Relaxed surfaces of Ti3Sn (Cmcm)

Miller indices refer to the conventional cell with roughly a = 5.7 Å, b = 10.5 Å, c = 4.7 Å. A slab's termination, or an adsorbate's site, needn't be the most stable one. Unless it was free, the lattice is the bulk crystal's, which may come from another functional.

A (001) slab (8 Sn and 24 Ti atoms), relaxed in RPBE:
32
Lattice="6.0449 0 0 0.4119 10.2206 0 0 0 21.8861" pbc="T T F"
Sn 6.125 3.377 7.062
Sn 3.308 8.487 7.062
Ti 1.572 0.868 7.525
Ti 4.504 0.851 7.451
Ti 3.124 3.357 7.453
Ti 1.688 5.961 7.451
Ti 4.801 5.978 7.525
Ti 6.352 8.467 7.453
Ti 1.579 4.202 9.609
Ti 4.808 9.313 9.609
Ti 6.019 1.599 9.689
Ti 4.568 4.235 9.69
Ti 3.203 6.71 9.689
Ti 1.751 9.345 9.69
Sn 3.05 1.681 9.84
Sn 6.278 6.792 9.84
Sn 0.179 3.429 12.046
Sn 3.407 8.539 12.046
Ti 4.706 0.875 12.196
Ti 3.254 3.511 12.198
Ti 1.889 5.986 12.196
Ti 0.438 8.621 12.198
Ti 1.649 0.908 12.277
Ti 4.877 6.018 12.277
Ti 0.104 1.753 14.433
Ti 1.656 4.242 14.361
Ti 4.769 4.259 14.435
Ti 3.333 6.864 14.433
Ti 1.953 9.37 14.435
Ti 4.884 9.353 14.361
Sn 3.149 1.733 14.824
Sn 0.332 6.844 14.824

A (001) slab with H added as an adsorbate (1 H, 8 Sn and 24 Ti atoms), relaxed in RPBE with the first 16 atoms held:
33
Lattice="6.0449 0 0 0.4119 10.2206 0 0 0 21.8861" pbc="T T F"
Sn 6.125 3.377 5.812
Sn 3.308 8.487 5.812
Ti 4.504 0.851 6.201
Ti 3.124 3.357 6.203
Ti 1.688 5.961 6.201
Ti 6.352 8.467 6.203
Ti 1.572 0.868 6.275
Ti 4.801 5.978 6.275
Ti 6.019 1.599 8.439
Ti 1.579 4.202 8.359
Ti 4.568 4.235 8.44
Ti 3.203 6.71 8.439
Ti 1.751 9.345 8.44
Ti 4.808 9.313 8.359
Sn 3.05 1.681 8.59
Sn 6.278 6.792 8.59
Sn 0.177 3.425 10.8
Sn 3.401 8.538 10.8
Ti 3.254 3.521 10.945
Ti 1.87 5.979 10.934
Ti 0.425 8.607 10.945
Ti 1.639 0.912 11.021
Ti 4.712 0.873 10.956
Ti 4.875 6.006 11.018
Ti 1.671 4.238 13.113
Ti 4.864 9.346 13.147
Ti 0.091 1.741 13.185
Ti 4.756 4.237 13.191
Ti 3.324 6.845 13.174
Ti 1.933 9.375 13.184
Sn 0.329 6.83 13.548
Sn 3.134 1.732 13.566
H 3.397 8.526 14.145

A (001) slab with H added as an adsorbate (1 H, 8 Sn and 24 Ti atoms), relaxed in RPBE with the first 16 atoms held:
33
Lattice="6.0449 0 0 0.4119 10.2206 0 0 0 21.8861" pbc="T T F"
Sn 6.125 3.377 5.812
Sn 3.308 8.487 5.812
Ti 4.504 0.851 6.201
Ti 3.124 3.357 6.203
Ti 1.688 5.961 6.201
Ti 6.352 8.467 6.203
Ti 1.572 0.868 6.275
Ti 4.801 5.978 6.275
Ti 6.019 1.599 8.439
Ti 1.579 4.202 8.359
Ti 4.568 4.235 8.44
Ti 3.203 6.71 8.439
Ti 1.751 9.345 8.44
Ti 4.808 9.313 8.359
Sn 3.05 1.681 8.59
Sn 6.278 6.792 8.59
Sn 0.175 3.43 10.798
Sn 3.409 8.54 10.813
Ti 4.693 0.873 10.946
Ti 3.252 3.51 10.95
Ti 0.432 8.611 10.948
Ti 1.638 0.904 11.016
Ti 1.89 5.991 10.951
Ti 4.871 6.016 11.022
Ti 1.643 4.239 13.117
Ti 4.923 9.373 13.135
Ti 0.071 1.722 13.163
Ti 4.76 4.257 13.187
Ti 3.331 6.869 13.202
Ti 1.91 9.368 13.178
Sn 3.119 1.739 13.547
Sn 0.323 6.822 13.564
H 6.443 10.218 14.174
